Relaxed structures: Fm-3m Al(100) on P4/mmm NbRu(101)

10 cells of Al(100) on 6 of NbRu(101), with [021] along [010]; the film is strained by +2.5% and +2.5% in the plane and −2.4% along its normal. The learned potential PET-MAD placed the film on the substrate, for up to three pairs of terminations. DFT then relaxed up to 6 Å on each side of the interface, with the rest of the substrate held and the rest of the film rigid, and the same atoms of each slab alone.

The interface (Al60Nb36Ru36), relaxed in r2SCAN+rVV10:
132
Lattice="9.1159 0 0 0 9.118 0 0 0 38.4" pbc="T T F"
Nb 0.001 3.106 7.487
Nb 3.039 3.106 7.487
Nb 6.078 3.106 7.487
Nb 0.001 7.665 7.487
Nb 3.039 7.665 7.487
Nb 6.078 7.665 7.487
Ru 1.526 0.832 7.72
Ru 4.564 0.832 7.72
Ru 7.603 0.832 7.72
Ru 1.526 5.391 7.72
Ru 4.564 5.391 7.72
Ru 7.603 5.391 7.72
Ru 1.518 3.11 9.704
Ru 4.557 3.11 9.704
Ru 7.595 3.11 9.704
Ru 1.518 7.669 9.704
Ru 4.557 7.669 9.704
Ru 7.595 7.669 9.704
Nb 0.002 0.823 9.791
Nb 3.041 0.823 9.791
Nb 6.08 0.823 9.791
Nb 0.002 5.382 9.791
Nb 3.041 5.382 9.791
Nb 6.08 5.382 9.791
Ru 1.519 0.763 12.036
Ru 4.558 0.763 12.036
Ru 7.597 0.763 12.036
Nb 0 3.042 12.036
Nb 3.039 3.042 12.036
Nb 6.077 3.042 12.036
Ru 1.519 5.322 12.036
Ru 4.558 5.322 12.036
Ru 7.597 5.322 12.036
Nb 0 7.601 12.036
Nb 3.039 7.601 12.036
Nb 6.077 7.601 12.036
Nb 3.017 0.283 14.21
Nb 6.062 0.26 14.17
Nb 9.091 0.276 14.202
Nb 3.047 4.735 14.196
Nb 6.095 4.733 14.194
Nb 0.018 4.754 14.164
Ru 1.506 7.036 14.374
Ru 4.559 7.013 14.353
Ru 7.612 7.028 14.377
Ru 1.527 2.475 14.495
Ru 4.548 2.462 14.469
Ru 7.583 2.463 14.495
Ru 4.543 0.108 16.468
Ru 1.469 0.201 16.521
Ru 7.562 0.167 16.525
Ru 4.594 4.749 16.536
Ru 7.633 4.75 16.539
Nb 0.001 7.016 16.532
Nb 3.021 7.034 16.462
Nb 6.102 7.043 16.458
Nb 0.023 2.509 16.589
Ru 1.543 4.773 16.577
Nb 5.987 2.412 16.661
Nb 3.11 2.466 16.749
Ru 4.62 6.979 18.561
Nb 3.035 0.182 18.707
Nb 6.253 4.822 18.748
Ru 7.591 7.047 18.727
Ru 1.468 7.251 18.691
Nb 8.846 0.241 18.763
Ru 1.436 2.346 18.843
Ru 7.567 2.569 18.765
Nb 3.072 4.979 18.803
Nb 5.789 0.296 18.876
Nb 0.23 4.758 18.928
Ru 4.517 2.84 19.194
Al 8.971 2.646 20.903
Al 4.332 7.627 20.939
Al 1.214 0.028 20.953
Al 6.308 2.166 20.969
Al 2.414 3.599 20.985
Al 7.797 5.621 21.038
Al 1.613 6.292 21.017
Al 7.313 8.364 21.02
Al 3.756 1.198 21.071
Al 4.976 4.766 21.08
Al 5.429 0.182 22.922
Al 8.121 1.041 22.948
Al 0.637 4.628 22.909
Al 1.681 1.927 22.983
Al 4.407 2.903 23.044
Al 7.095 3.791 22.98
Al 3.395 5.61 22.99
Al 6.139 6.57 22.956
Al 9.017 7.417 22.958
Al 2.65 8.324 23.009
Al 0.745 0.127 24.934
Al 3.503 1.051 24.933
Al 6.253 1.957 24.936
Al 8.948 2.876 24.927
Al 2.554 3.793 24.931
Al 5.337 4.723 24.947
Al 8.049 5.645 24.916
Al 7.138 8.332 24.926
Al 1.655 6.524 24.953
Al 4.409 7.438 24.952
Al 5.314 0.145 26.887
Al 8.049 1.056 26.887
Al 1.668 1.968 26.887
Al 4.402 2.88 26.887
Al 7.137 3.792 26.887
Al 0.756 4.704 26.887
Al 3.491 5.615 26.887
Al 6.226 6.527 26.887
Al 8.96 7.439 26.887
Al 2.579 8.351 26.887
Al 0.755 0.144 28.858
Al 3.49 1.056 28.858
Al 6.224 1.968 28.858
Al 8.959 2.88 28.858
Al 2.578 3.791 28.858
Al 5.313 4.703 28.858
Al 8.047 5.615 28.858
Al 1.666 6.527 28.858
Al 4.401 7.439 28.858
Al 7.136 8.35 28.858
Al 5.312 0.143 30.848
Al 8.047 1.055 30.848
Al 1.666 1.967 30.848
Al 4.401 2.878 30.848
Al 7.135 3.79 30.848
Al 0.754 4.702 30.848
Al 3.489 5.614 30.848
Al 6.224 6.526 30.848
Al 8.959 7.437 30.848
Al 2.577 8.349 30.848

The strained slab of Fm-3m Al(100) alone (Al60), relaxed in r2SCAN+rVV10:
60
Lattice="9.1159 0 0 0 9.118 0 0 0 23.04" pbc="T T F"
Al 0.755 0.213 6.595
Al 3.489 1.125 6.595
Al 6.224 2.036 6.595
Al 8.959 2.948 6.595
Al 2.578 3.86 6.595
Al 5.313 4.772 6.595
Al 8.047 5.684 6.595
Al 1.666 6.595 6.595
Al 4.401 7.507 6.595
Al 7.136 8.419 6.595
Al 5.313 0.213 8.555
Al 8.048 1.125 8.555
Al 1.667 2.037 8.555
Al 4.402 2.948 8.555
Al 7.136 3.86 8.555
Al 0.755 4.772 8.555
Al 3.49 5.684 8.555
Al 6.225 6.596 8.555
Al 8.96 7.508 8.555
Al 2.578 8.419 8.555
Al 0.756 0.214 10.552
Al 3.491 1.126 10.552
Al 6.225 2.037 10.552
Al 8.96 2.949 10.552
Al 2.579 3.861 10.552
Al 5.314 4.773 10.552
Al 8.049 5.685 10.552
Al 1.667 6.596 10.552
Al 4.402 7.508 10.552
Al 7.137 8.42 10.552
Al 5.314 0.214 12.509
Al 8.049 1.126 12.509
Al 1.668 2.038 12.509
Al 4.403 2.95 12.509
Al 7.137 3.862 12.509
Al 0.756 4.773 12.509
Al 3.491 5.685 12.509
Al 6.226 6.597 12.509
Al 8.961 7.509 12.509
Al 2.579 8.421 12.509
Al 0.755 0.214 14.481
Al 3.49 1.126 14.481
Al 6.224 2.037 14.481
Al 8.959 2.949 14.481
Al 2.578 3.861 14.481
Al 5.313 4.773 14.481
Al 8.048 5.685 14.481
Al 1.667 6.596 14.481
Al 4.401 7.508 14.481
Al 7.136 8.42 14.481
Al 5.312 0.213 16.471
Al 8.047 1.125 16.471
Al 1.666 2.036 16.471
Al 4.401 2.948 16.471
Al 7.136 3.86 16.471
Al 0.754 4.772 16.471
Al 3.489 5.684 16.471
Al 6.224 6.595 16.471
Al 8.959 7.507 16.471
Al 2.578 8.419 16.471
